Relaxed structures from a DFT study of these cases:
- bis(cyclopentadienyl)dihydridomolybdenum adsorbed on a full inhibitor layer of bis(dimethylamino)dimethylsilane (bound by SiMe2(NMe2)2 + H* → SiC4H12N* + C2H7N; 2.1 per nm²) on amorphous SiO2 with 4.1 OH per nm²
- the reaction O-H* + MoCp2H2 → O-MoH(C5H5)2* + H2 (MoCp2H2 = bis(cyclopentadienyl)dihydridomolybdenum) at a full inhibitor layer of bis(dimethylamino)dimethylsilane (bound by SiMe2(NMe2)2 + H* → SiC4H12N* + C2H7N; 2.1 per nm²) on amorphous SiO2 with 4.1 OH per nm²
- the reaction O-[C4H12NSi]* + MoCp2H2 → O-MoH(C5H5)2* + [C4H12NSi]H (MoCp2H2 = bis(cyclopentadienyl)dihydridomolybdenum) at a full inhibitor layer of bis(dimethylamino)dimethylsilane (bound by SiMe2(NMe2)2 + H* → SiC4H12N* + C2H7N; 2.1 per nm²) on amorphous SiO2 with 4.1 OH per nm²
- bis(cyclopentadienyl)dihydridomolybdenum adsorbed on a full inhibitor layer of bis(dimethylamino)dimethylsilane (bound by SiMe2(NMe2)2 + H* → SiC4H12N* + C2H7N; 2.1 per nm²), less one molecule per cell, on amorphous SiO2 with 4.1 OH per nm²
- the reaction O-H* + MoCp2H2 → O-MoH(C5H5)2* + H2 (MoCp2H2 = bis(cyclopentadienyl)dihydridomolybdenum) at a full inhibitor layer of bis(dimethylamino)dimethylsilane (bound by SiMe2(NMe2)2 + H* → SiC4H12N* + C2H7N; 2.1 per nm²), less one molecule per cell, on amorphous SiO2 with 4.1 OH per nm²
- the reaction O-[C4H12NSi]* + MoCp2H2 → O-MoH(C5H5)2* + [C4H12NSi]H (MoCp2H2 = bis(cyclopentadienyl)dihydridomolybdenum) at a full inhibitor layer of bis(dimethylamino)dimethylsilane (bound by SiMe2(NMe2)2 + H* → SiC4H12N* + C2H7N; 2.1 per nm²), less one molecule per cell, on amorphous SiO2 with 4.1 OH per nm²

They can include metastable forms and reference structures, such as a clean host or a free molecule. Learned potentials proposed many of the starting structures, and made any amorphous part.

A slab (C22H57MoN3O60Si32), relaxed in r2SCAN+rVV10 with the first 34 atoms held:
175
Lattice="12.0481 0 0 -0.1842 12.0409 0 0 0 30" pbc="T T F"
H 6.495 8.504 6
H 1.397 2.37 6.221
H 5.891 4.253 6.189
H 11.44 11.547 6.236
O 0.269 11.591 6.618
O 0.771 2.226 6.933
O 8.161 3.645 7.092
H 10.633 4.226 7.212
Si 6.606 3.958 7.436
Si 6.571 8.685 7.449
Si 0.771 0.764 7.654
O 7.192 10.182 7.744
H 2.94 4.14 7.884
Si 9.444 3.98 8.027
O 5.941 2.668 8.148
O 7.549 7.546 8.092
O 5.076 8.57 8.086
O 2.237 0.405 8.21
O 6.488 5.182 8.481
O 9.145 0.083 8.704
O 11.695 0.874 8.784
O 9.067 5.368 8.81
O 3.884 10.753 8.875
O 9.703 2.679 8.951
Si 7.654 6.183 8.968
Si 7.948 10.878 9.001
Si 3.326 0.06 9.346
Si 10.2 1.178 9.301
Si 4.285 9.267 9.312
O 8.806 9.659 9.647
O 2.968 8.441 9.835
O 6.863 11.426 10.101
O 5.329 9.28 10.562
O 2.308 11.819 10.685
Si 3.01 4.298 9.336
O 3.012 5.893 9.473
O 4.472 1.162 9.66
Si 5.364 2.514 9.666
O 4.379 3.742 9.991
O 1.797 3.613 10.17
O 7.305 6.469 10.513
Si 2.848 7.026 10.582
O 6.539 2.618 10.792
O 10.354 1.097 10.903
Si 9.191 9.477 11.214
O 1.409 6.807 11.296
O 10.669 10.038 11.45
O 11.733 3.254 11.587
O 4.134 7.039 11.585
Si 1.297 3.325 11.688
O 9.021 7.966 11.732
Si 7.099 11.487 11.705
O 9.049 3.159 11.802
Si 4.985 8.395 11.918
O 7.987 0.845 12.01
Si 10.458 2.338 11.954
Si 7.616 2.413 11.99
Si 7.688 7.066 11.956
Si 2.008 0.31 12.129
O 8.144 10.33 12.113
O 1.995 1.944 12.226
O 0.307 11.872 12.324
O 6.417 7.937 12.524
O 1.664 4.595 12.663
Si 11.441 10.623 12.741
O 5.856 11.359 12.736
Si 1.129 6.139 12.754
O 4.009 9.259 12.873
O 8.029 5.904 12.999
H 5.108 5.443 13.203
O 0.341 9.397 13.197
O 11.65 6.195 13.302
O 2.738 11.618 13.255
O 10.735 1.779 13.438
O 7.065 2.698 13.485
O 1.896 7.176 13.765
O 10.373 11.192 13.836
H 5.157 3.848 13.939
Si 3.355 10.281 13.947
C 4.853 4.88 14.103
H 3.764 4.909 14.192
Si 1.119 8.521 14.315
H 7.852 10.165 14.302
Si 5.927 11.302 14.389
Si 10.276 0.64 14.483
Si 8.488 5.752 14.552
O 8.708 0.913 14.771
Si 7.372 1.832 14.85
O 9.177 4.315 14.789
Si 11.236 6.583 14.856
O 9.643 6.862 14.881
O 2.274 9.499 14.874
O 7.102 10.314 14.889
O 4.529 10.726 14.95
O 6.171 0.754 14.993
O -0.036 7.97 15.302
H 8.732 3.785 15.48
O 7.201 6.006 15.489
Si 5.598 5.649 15.611
H 5.108 8.049 15.552
O 11.758 5.433 15.83
H 3.634 7.108 15.791
O 11.088 0.737 15.865
H 1.607 0.868 16.014
O 7.454 2.796 16.125
H 4.063 3.195 16.072
C 4.686 7.186 16.074
H 10.304 9.567 16.247
H 6.671 3.428 16.428
H 2.631 11.679 16.421
H 1.538 3.379 16.736
H 8.967 10.624 16.732
C 1.936 0.176 16.791
N 5.568 4.43 16.897
C 4.326 3.658 17.024
C 9.97 10.28 17.001
H -0.039 2.701 17.051
H 4.745 7.403 17.141
N 0.697 11.274 17.112
Si 11.091 11.753 17.161
H 7.128 9.42 17.305
C 0.693 3.416 17.426
H 3.492 4.287 17.356
Si 0.018 5.137 17.433
H 4.5 9.987 17.425
H 4.979 0.385 17.505
H 2.208 6.252 17.498
H 8.791 4.588 17.605
H 1.946 9.651 17.586
H 2.259 0.769 17.663
H 7.633 0.787 17.765
H 4.463 2.866 17.764
H 0.937 7.41 17.828
H 9.988 3.32 17.881
C 1.261 6.387 18.026
H 9.868 9.758 17.956
C 1.148 10.254 18.038
H 6.836 5.601 18.116
H 9.375 6.938 18.081
C 5.989 4.923 18.218
C 6.495 9.307 18.17
C 5.095 9.606 18.24
C 9.597 4.258 18.274
H 0.327 9.582 18.298
C 5.497 0.583 18.43
H 1.04 3.089 18.408
N 10.644 5.257 18.384
C 6.91 0.778 18.562
H 9.782 1.041 18.611
C 10.789 0.63 18.708
H 5.176 5.462 18.721
H 6.288 4.08 18.848
C 10.112 6.541 18.8
H 10.909 7.278 18.907
H 11.465 1.447 18.961
H 1.545 10.682 18.974
H 1.457 6.287 19.096
H 9.147 4.054 19.254
C 6.867 8.766 19.428
C 4.613 9.25 19.542
H 10.583 11.974 19.551
C 4.892 0.735 19.723
H 7.862 8.46 19.71
Mo 6.091 10.961 19.695
H 9.609 6.449 19.771
C 7.163 1.06 19.936
H 3.596 9.307 19.896
H 3.842 0.666 19.958
H 7.685 10.85 20.237
C 5.727 8.734 20.267
H 8.132 1.237 20.374
C 5.935 1.036 20.639
H 5.709 8.395 21.289
H 5.927 10.824 21.366
H 5.815 1.187 21.699

A slab (C22H57MoN3O60Si32), relaxed in r2SCAN+rVV10 with the first 34 atoms held:
175
Lattice="12.0481 0 0 -0.1842 12.0409 0 0 0 30" pbc="T T F"
H 6.495 8.504 6
H 1.397 2.37 6.221
H 5.891 4.253 6.189
H 11.44 11.547 6.236
O 0.269 11.591 6.618
O 0.771 2.226 6.933
O 8.161 3.645 7.092
H 10.633 4.226 7.212
Si 6.606 3.958 7.436
Si 6.571 8.685 7.449
Si 0.771 0.764 7.654
O 7.192 10.182 7.744
H 2.94 4.14 7.884
Si 9.444 3.98 8.027
O 5.941 2.668 8.148
O 7.549 7.546 8.092
O 5.076 8.57 8.086
O 2.237 0.405 8.21
O 6.488 5.182 8.481
O 9.145 0.083 8.704
O 11.695 0.874 8.784
O 9.067 5.368 8.81
O 3.884 10.753 8.875
O 9.703 2.679 8.951
Si 7.654 6.183 8.968
Si 7.948 10.878 9.001
Si 3.326 0.06 9.346
Si 10.2 1.178 9.301
Si 4.285 9.267 9.312
O 8.806 9.659 9.647
O 2.968 8.441 9.835
O 6.863 11.426 10.101
O 5.329 9.28 10.562
O 2.308 11.819 10.685
Si 3.01 4.297 9.335
O 3.01 5.893 9.475
O 4.472 1.163 9.66
Si 5.365 2.514 9.666
O 4.381 3.743 9.991
O 1.799 3.609 10.168
O 7.306 6.468 10.513
Si 2.847 7.026 10.582
O 6.539 2.616 10.792
O 10.354 1.098 10.903
Si 9.191 9.478 11.213
O 1.409 6.806 11.298
O 10.668 10.038 11.451
O 11.736 3.257 11.586
O 4.134 7.039 11.585
Si 1.3 3.323 11.687
O 9.023 7.967 11.731
Si 7.099 11.488 11.705
O 9.049 3.161 11.797
Si 4.988 8.393 11.919
O 7.985 0.846 12.018
Si 10.459 2.342 11.951
Si 7.616 2.416 11.991
Si 7.694 7.063 11.955
Si 2.007 0.307 12.13
O 8.142 10.33 12.112
O 1.993 1.941 12.226
O 0.307 11.867 12.329
O 6.42 7.93 12.524
O 1.675 4.593 12.66
Si 11.433 10.624 12.746
O 5.853 11.359 12.733
Si 1.138 6.135 12.757
O 4.015 9.258 12.875
O 8.047 5.897 12.991
H 5.252 5.384 13.105
O 0.321 9.394 13.218
O 11.664 6.174 13.321
O 2.738 11.616 13.253
O 10.734 1.787 13.436
O 7.069 2.711 13.484
O 1.9 7.18 13.763
O 10.355 11.202 13.827
H 5.1 3.84 13.929
Si 3.356 10.281 13.947
C 4.89 4.905 14.015
H 3.807 5.04 14.033
Si 1.118 8.519 14.323
H 7.854 10.183 14.314
Si 5.92 11.312 14.386
Si 10.271 0.651 14.481
Si 8.508 5.739 14.543
O 8.708 0.936 14.787
O 9.193 4.299 14.792
Si 7.365 1.847 14.853
Si 11.248 6.567 14.872
O 9.656 6.853 14.875
O 2.276 9.497 14.873
O 7.099 10.332 14.895
O 4.527 10.733 14.949
O 6.166 0.767 14.981
O -0.021 7.952 15.321
H 5.2 8.081 15.445
H 8.747 3.794 15.499
Si 5.609 5.67 15.54
O 7.224 5.982 15.481
H 3.691 7.203 15.716
O 11.092 0.728 15.859
O 11.748 5.422 15.863
H 3.891 3.345 15.987
C 4.749 7.24 15.98
H 1.63 0.84 16.149
O 7.417 2.81 16.133
H 10.249 9.536 16.177
H 6.607 3.41 16.399
H 2.625 11.614 16.538
H 8.92 10.617 16.597
N 5.479 4.461 16.828
C 1.913 0.093 16.893
H 1.461 3.304 16.948
C 4.149 3.847 16.921
C 9.904 10.26 16.916
H 4.835 7.462 17.044
H 3.374 4.59 17.148
N 0.649 11.182 17.089
Si 11.059 11.703 17.124
H 11.875 2.707 17.151
H 2.056 6.471 17.308
H 4.977 0.958 17.431
H 4.158 9.777 17.413
Si -0.033 5.144 17.478
H 1.834 9.504 17.535
H 6.849 9.823 17.453
C 0.563 3.398 17.564
H 7.551 0.238 17.724
H 4.141 3.106 17.721
H 9.077 6.701 17.706
H 2.193 0.613 17.824
H 9.754 9.736 17.864
H 8.874 4.155 17.958
C 1.263 6.354 18.05
C 1.032 10.103 17.981
H 6.853 5.482 18.061
H 10.62 7.445 18.129
C 5.92 4.925 18.153
H 0.849 7.346 18.23
H 0.182 9.439 18.156
C 4.781 9.572 18.268
C 6.214 9.595 18.295
C 5.532 0.963 18.355
N 10.581 5.358 18.392
C 9.923 6.652 18.409
C 6.899 0.57 18.518
H 9.809 1.062 18.58
H 0.818 3.086 18.578
H 5.173 5.577 18.624
C 10.764 0.545 18.694
C 9.671 4.274 18.707
H 10.208 3.33 18.774
H 6.092 4.064 18.804
H 11.509 1.273 19.014
H 1.717 6.011 18.983
H 1.391 10.471 18.955
H 9.537 6.881 19.411
H 10.466 11.854 19.499
C 5.062 1.381 19.628
C 4.346 9.142 19.554
C 6.65 9.206 19.604
H 9.188 4.453 19.676
Mo 5.481 11.167 19.699
C 7.262 0.732 19.895
H 4.063 1.719 19.853
H 3.321 9.026 19.866
H 7.669 9.103 19.942
H 3.862 11.363 20.117
H 8.231 0.568 20.334
C 5.485 8.926 20.368
C 6.111 1.236 20.568
H 5.469 8.627 21.402
H 5.492 11.078 21.383
H 6.043 1.453 21.621

A slab (C22H57MoN3O60Si32), relaxed in r2SCAN+rVV10 with the first 34 atoms held:
175
Lattice="12.0481 0 0 -0.1842 12.0409 0 0 0 30" pbc="T T F"
H 6.495 8.504 6
H 1.397 2.37 6.221
H 5.891 4.253 6.189
H 11.44 11.547 6.236
O 0.269 11.591 6.618
O 0.771 2.226 6.933
O 8.161 3.645 7.092
H 10.633 4.226 7.212
Si 6.606 3.958 7.436
Si 6.571 8.685 7.449
Si 0.771 0.764 7.654
O 7.192 10.182 7.744
H 2.94 4.14 7.884
Si 9.444 3.98 8.027
O 5.941 2.668 8.148
O 7.549 7.546 8.092
O 5.076 8.57 8.086
O 2.237 0.405 8.21
O 6.488 5.182 8.481
O 9.145 0.083 8.704
O 11.695 0.874 8.784
O 9.067 5.368 8.81
O 3.884 10.753 8.875
O 9.703 2.679 8.951
Si 7.654 6.183 8.968
Si 7.948 10.878 9.001
Si 3.326 0.06 9.346
Si 10.2 1.178 9.301
Si 4.285 9.267 9.312
O 8.806 9.659 9.647
O 2.968 8.441 9.835
O 6.863 11.426 10.101
O 5.329 9.28 10.562
O 2.308 11.819 10.685
Si 3.012 4.298 9.336
O 3.016 5.894 9.474
O 4.472 1.162 9.661
Si 5.366 2.513 9.666
O 4.381 3.742 9.992
O 1.8 3.614 10.172
O 7.304 6.47 10.512
Si 2.85 7.026 10.582
O 6.539 2.617 10.795
O 10.357 1.097 10.902
Si 9.195 9.477 11.212
O 1.414 6.806 11.298
O 10.675 10.032 11.447
O 11.735 3.255 11.586
O 4.136 7.04 11.586
Si 1.299 3.325 11.689
O 9.023 7.966 11.729
Si 7.104 11.486 11.705
O 9.052 3.159 11.8
Si 4.989 8.396 11.918
O 7.991 0.845 12.01
Si 10.461 2.338 11.952
Si 7.619 2.413 11.991
Si 7.689 7.067 11.954
Si 2.01 0.309 12.13
O 8.15 10.332 12.111
O 1.995 1.943 12.227
O 0.311 11.868 12.326
O 6.42 7.938 12.524
O 1.666 4.594 12.667
Si 11.446 10.616 12.739
O 5.863 11.36 12.74
Si 1.134 6.139 12.756
O 4.015 9.261 12.874
O 8.034 5.903 12.994
H 5.031 5.47 13.245
O 0.346 9.392 13.198
O 11.654 6.2 13.303
O 2.742 11.619 13.256
O 10.74 1.777 13.435
O 7.075 2.695 13.489
O 1.902 7.174 13.769
O 10.374 11.184 13.831
H 5.187 3.858 13.934
Si 3.361 10.283 13.947
C 4.843 4.87 14.138
H 3.759 4.847 14.273
Si 1.125 8.52 14.318
H 7.876 10.188 14.336
Si 5.934 11.304 14.393
Si 10.288 0.634 14.479
Si 8.497 5.751 14.545
O 8.721 0.906 14.776
O 9.191 4.314 14.771
Si 7.387 1.83 14.855
Si 11.241 6.586 14.857
O 9.648 6.864 14.88
O 2.282 9.497 14.873
O 7.102 10.309 14.897
O 6.184 0.755 14.998
O 4.534 10.73 14.951
O -0.029 7.969 15.309
H 8.758 3.786 15.471
O 7.215 6.001 15.485
Si 5.613 5.646 15.629
H 5.194 8.057 15.614
H 3.681 7.154 15.722
O 11.757 5.431 15.827
O 11.113 0.726 15.853
H 1.688 0.823 16.1
O 7.48 2.794 16.129
H 4.111 3.177 16.131
C 4.711 7.194 16.081
H 10.238 9.585 16.243
H 6.705 3.435 16.437
H 1.596 3.364 16.507
H 2.667 11.589 16.495
H 8.942 10.675 16.767
C 1.967 0.085 16.853
H 0.054 2.654 16.924
N 5.612 4.434 16.923
C 9.941 10.303 17.01
C 4.388 3.64 17.079
N 0.697 11.189 17.075
Si 11.112 11.737 17.147
H 4.698 7.381 17.155
C 0.808 3.364 17.264
H 2.285 6.222 17.347
H 7.178 9.348 17.313
H 3.55 4.251 17.434
Si 0.119 5.074 17.392
H 4.566 9.992 17.424
H 5.078 0.384 17.525
H 1.933 9.556 17.536
H 8.908 4.663 17.586
H 10.043 3.314 17.689
H 2.262 0.625 17.769
H 7.745 0.719 17.751
H 4.56 2.847 17.809
H 1.043 7.328 17.893
C 1.392 6.298 17.971
H 9.847 9.777 17.964
C 1.091 10.114 17.965
H 6.907 5.609 18.109
H 0.264 9.416 18.106
H 1.235 3.005 18.202
C 9.7 4.214 18.2
C 6.062 4.931 18.232
C 6.539 9.256 18.177
C 5.148 9.596 18.242
H 9.62 6.912 18.324
C 5.613 0.565 18.444
N 10.796 5.14 18.422
C 7.033 0.726 18.558
H 9.898 1.102 18.62
C 10.889 0.65 18.694
H 5.261 5.471 18.752
H 11.603 1.445 18.912
H 6.375 4.089 18.857
H 1.69 6.112 19.006
C 10.327 6.39 18.991
H 1.405 10.478 18.958
H 9.245 3.909 19.152
H 11.16 7.062 19.197
C 6.891 8.705 19.438
C 4.652 9.254 19.542
H 10.684 12.008 19.548
C 5.03 0.729 19.745
H 7.874 8.368 19.724
Mo 6.184 10.922 19.696
C 7.31 0.998 19.929
H 9.807 6.203 19.939
H 3.636 9.344 19.893
H 3.981 0.687 19.993
H 7.78 10.77 20.222
C 5.746 8.706 20.271
H 8.288 1.151 20.355
C 6.091 1.002 20.648
H 5.715 8.369 21.294
H 6.037 10.786 21.368
H 5.989 1.155 21.709

A slab (C12H45N3O60Si32), relaxed in r2SCAN+rVV10 with the first 34 atoms held:
152
Lattice="12.0481 0 0 -0.1842 12.0409 0 0 0 27.5" pbc="T T F"
H 6.495 8.504 6
H 1.397 2.37 6.221
H 5.891 4.253 6.189
H 11.44 11.547 6.235
O 0.269 11.591 6.618
O 0.771 2.226 6.933
O 8.161 3.645 7.092
H 10.633 4.226 7.212
Si 6.606 3.958 7.436
Si 6.571 8.685 7.449
Si 0.771 0.764 7.654
O 7.192 10.182 7.743
H 2.94 4.14 7.884
Si 9.444 3.98 8.027
O 5.941 2.668 8.148
O 7.549 7.546 8.092
O 5.076 8.57 8.086
O 2.237 0.405 8.21
O 6.488 5.182 8.481
O 9.145 0.083 8.704
O 11.695 0.874 8.784
O 9.067 5.368 8.81
O 3.884 10.753 8.875
O 9.703 2.679 8.951
Si 7.654 6.183 8.968
Si 7.948 10.878 9
Si 3.326 0.06 9.347
Si 10.2 1.178 9.301
Si 4.285 9.267 9.312
O 8.806 9.659 9.647
O 2.968 8.441 9.835
O 6.863 11.426 10.101
O 5.329 9.28 10.562
O 2.308 11.819 10.685
Si 3.006 4.294 9.334
O 3.011 5.89 9.466
O 4.473 1.162 9.661
Si 5.364 2.515 9.666
O 4.376 3.741 9.991
O 1.794 3.607 10.168
O 7.309 6.463 10.517
Si 2.853 7.023 10.575
O 6.535 2.628 10.796
O 10.347 1.097 10.904
Si 9.191 9.473 11.213
O 1.417 6.802 11.291
O 10.676 10.016 11.444
O 11.73 3.253 11.59
O 4.141 7.033 11.575
Si 1.296 3.317 11.687
O 9.014 7.965 11.739
Si 7.097 11.488 11.706
O 9.044 3.157 11.816
Si 4.984 8.395 11.915
O 7.968 0.853 12.018
Si 10.454 2.336 11.957
Si 7.604 2.422 12.002
Si 7.682 7.064 11.962
Si 2.005 0.3 12.131
O 8.153 10.34 12.109
O 1.986 1.934 12.227
O 0.307 11.853 12.322
O 6.413 7.939 12.525
O 1.676 4.585 12.659
Si 1.145 6.13 12.747
Si 11.442 10.602 12.737
O 5.853 11.348 12.734
O 4.001 9.251 12.867
O 8.012 5.91 13.021
O 0.335 9.378 13.21
O 11.663 6.188 13.288
O 2.734 11.609 13.257
O 10.744 1.766 13.436
H 4.911 5.753 13.444
O 7.046 2.714 13.497
O 1.91 7.163 13.762
O 10.362 11.174 13.819
Si 3.356 10.274 13.948
H 5.133 4.099 13.999
C 4.779 5.087 14.297
Si 1.129 8.503 14.318
H 7.868 10.189 14.321
Si 5.923 11.298 14.389
Si 10.267 0.621 14.467
H 3.704 5.028 14.485
Si 8.511 5.73 14.557
O 8.701 0.905 14.742
O 9.204 4.285 14.745
Si 7.368 1.824 14.847
Si 11.261 6.555 14.847
O 9.671 6.834 14.886
O 2.281 9.483 14.874
O 7.1 10.312 14.89
O 4.529 10.717 14.946
O 6.164 0.755 14.983
O -0.012 7.934 15.314
H 8.811 3.76 15.466
O 7.27 5.967 15.553
H 5.391 8.156 15.744
O 11.788 5.384 15.796
Si 5.659 5.733 15.786
O 11.064 0.696 15.859
H 1.611 0.772 16.071
O 7.489 2.76 16.148
H 4.129 3.26 16.11
H 10.21 9.538 16.161
H 3.899 7.407 16.313
H 6.76 3.426 16.43
C 4.988 7.358 16.375
H 2.603 11.561 16.503
H 1.603 3.262 16.603
H 8.883 10.555 16.74
C 1.896 0.056 16.842
H 0.007 2.623 16.92
N 5.627 4.449 17.001
C 9.902 10.22 16.954
C 4.472 3.555 17.101
N 0.633 11.154 17.078
Si 11.041 11.677 17.129
C 0.765 3.308 17.302
H 2.386 6.029 17.281
Si 0.152 5.049 17.364
H 5.282 7.585 17.402
H 1.901 9.549 17.527
H 4.759 2.645 17.639
H 3.638 4.016 17.642
H 8.958 4.673 17.608
H 2.179 0.62 17.746
H 1.226 7.269 17.721
H 10.069 3.326 17.885
C 1.495 6.225 17.883
H 9.856 9.651 17.886
C 1.04 10.074 17.956
H 0.229 9.352 18.071
H 6.926 5.542 18.249
H 9.682 6.974 18.153
H 1.113 2.947 18.271
C 9.737 4.286 18.28
C 6.108 4.826 18.332
N 10.847 5.211 18.409
H 9.719 0.9 18.63
C 10.756 0.556 18.682
H 11.388 1.422 18.876
H 6.481 3.944 18.861
H 5.309 5.277 18.935
H 1.766 6.096 18.934
C 10.4 6.519 18.854
H 11.245 7.2 18.964
H 1.333 10.425 18.959
H 9.27 4.104 19.256
H 10.651 11.927 19.543
H 9.905 6.44 19.829

A slab (C12H45N3O60Si32), relaxed in r2SCAN+rVV10 with the first 34 atoms held:
152
Lattice="12.0481 0 0 -0.1842 12.0409 0 0 0 27.5" pbc="T T F"
H 6.495 8.504 6
H 1.397 2.37 6.221
H 5.891 4.253 6.189
H 11.44 11.547 6.235
O 0.269 11.591 6.618
O 0.771 2.226 6.933
O 8.161 3.645 7.092
H 10.633 4.226 7.212
Si 6.606 3.958 7.436
Si 6.571 8.685 7.449
Si 0.771 0.764 7.654
O 7.192 10.182 7.743
H 2.94 4.14 7.884
Si 9.444 3.98 8.027
O 5.941 2.668 8.148
O 7.549 7.546 8.092
O 5.076 8.57 8.086
O 2.237 0.405 8.21
O 6.488 5.182 8.481
O 9.145 0.083 8.704
O 11.695 0.874 8.784
O 9.067 5.368 8.81
O 3.884 10.753 8.875
O 9.703 2.679 8.951
Si 7.654 6.183 8.968
Si 7.948 10.878 9
Si 3.326 0.06 9.347
Si 10.2 1.178 9.301
Si 4.285 9.267 9.312
O 8.806 9.659 9.647
O 2.968 8.441 9.835
O 6.863 11.426 10.101
O 5.329 9.28 10.562
O 2.308 11.819 10.685
Si 3.002 4.306 9.331
O 2.998 5.9 9.482
O 4.471 1.165 9.662
Si 5.359 2.521 9.666
O 4.369 3.747 9.986
O 1.783 3.617 10.152
O 7.309 6.472 10.514
Si 2.84 7.03 10.595
O 6.524 2.649 10.802
O 10.361 1.108 10.9
Si 9.191 9.489 11.219
O 1.411 6.797 11.333
O 10.668 10.045 11.474
O 11.74 3.275 11.594
O 4.129 7.046 11.596
Si 1.307 3.325 11.675
O 9.016 7.978 11.736
Si 7.102 11.501 11.707
O 9.048 3.179 11.787
Si 10.457 2.358 11.938
Si 4.982 8.405 11.923
O 7.981 0.871 11.976
Si 7.613 2.436 11.987
Si 7.681 7.079 11.957
Si 2.015 0.312 12.124
O 8.16 10.359 12.116
O 2.006 1.943 12.196
O 0.316 11.877 12.32
O 6.414 7.951 12.523
O 1.721 4.572 12.662
Si 11.477 10.613 12.749
Si 1.177 6.107 12.794
O 5.874 11.377 12.757
O 4.014 9.269 12.884
O 8.008 5.924 13.013
O 0.399 9.382 13.153
O 2.748 11.623 13.246
O 10.732 1.778 13.41
O 11.723 6.091 13.418
O 7.087 2.706 13.5
H 4.771 5.716 13.641
O 1.947 7.166 13.781
O 10.474 11.181 13.909
Si 3.364 10.299 13.958
H 5.164 4.051 14.057
Si 1.159 8.516 14.293
Si 5.937 11.31 14.414
Si 10.3 0.647 14.474
C 4.762 4.986 14.453
Si 8.527 5.756 14.542
H 7.914 10.26 14.454
O 8.709 0.816 14.677
O 9.269 4.332 14.696
H 3.714 4.822 14.722
Si 7.425 1.798 14.835
H 1.024 1.961 14.802
H 2.74 1.519 14.851
Si 11.257 6.587 14.922
O 9.668 6.881 14.864
O 2.28 9.513 14.883
O 7.078 10.294 14.928
O 6.189 0.77 15.011
O 4.53 10.749 14.959
O -0.012 7.993 15.272
H 8.902 3.758 15.394
C 1.882 1.824 15.459
O 7.285 5.965 15.546
H 4.904 7.943 15.842
O 11.035 0.926 15.865
H 2.123 2.804 15.892
Si 5.715 5.627 15.901
O 7.66 2.725 16.121
O 11.714 5.556 16.065
H 4.493 2.98 16.205
H 11.599 10.108 16.273
N 1.601 0.813 16.461
H 6.97 3.404 16.477
C 4.961 7.164 16.607
H 3.628 0.318 16.726
Si 0.029 0.401 17.025
H 3.945 6.976 16.965
N 5.841 4.336 17.101
C 4.829 3.282 17.196
C 11.719 10.611 17.232
C 2.736 0.535 17.323
H 10.294 3.501 17.293
H 2.217 4.732 17.318
H 5.547 7.569 17.435
H 8.893 4.555 17.481
H 1.13 3.381 17.628
H 5.266 2.401 17.678
Si -0.019 5.598 17.696
H 1.423 7.587 17.697
H 0.542 10.174 17.722
H 3.961 3.595 17.783
H 10.841 10.371 17.838
C 1.374 4.399 17.93
H 2.356 11.7 17.946
H 2.971 1.375 17.993
C 9.754 4.126 18.007
H 11.829 8.039 18.128
C 0.544 7.273 18.265
C 6.271 4.755 18.437
H 7.01 5.554 18.366
N 10.606 5.166 18.547
C 11.614 1.176 18.656
H 11.682 2.261 18.684
H 9.369 3.473 18.8
H 10.59 0.897 18.922
H 9.097 6.616 18.916
H 6.732 3.915 18.965
H 1.698 4.376 18.974
H 5.424 5.115 19.034
H 0.824 7.248 19.321
H 0.222 0.784 19.44
C 9.89 6.056 19.436
H 10.564 6.778 19.895
H 9.414 5.484 20.242
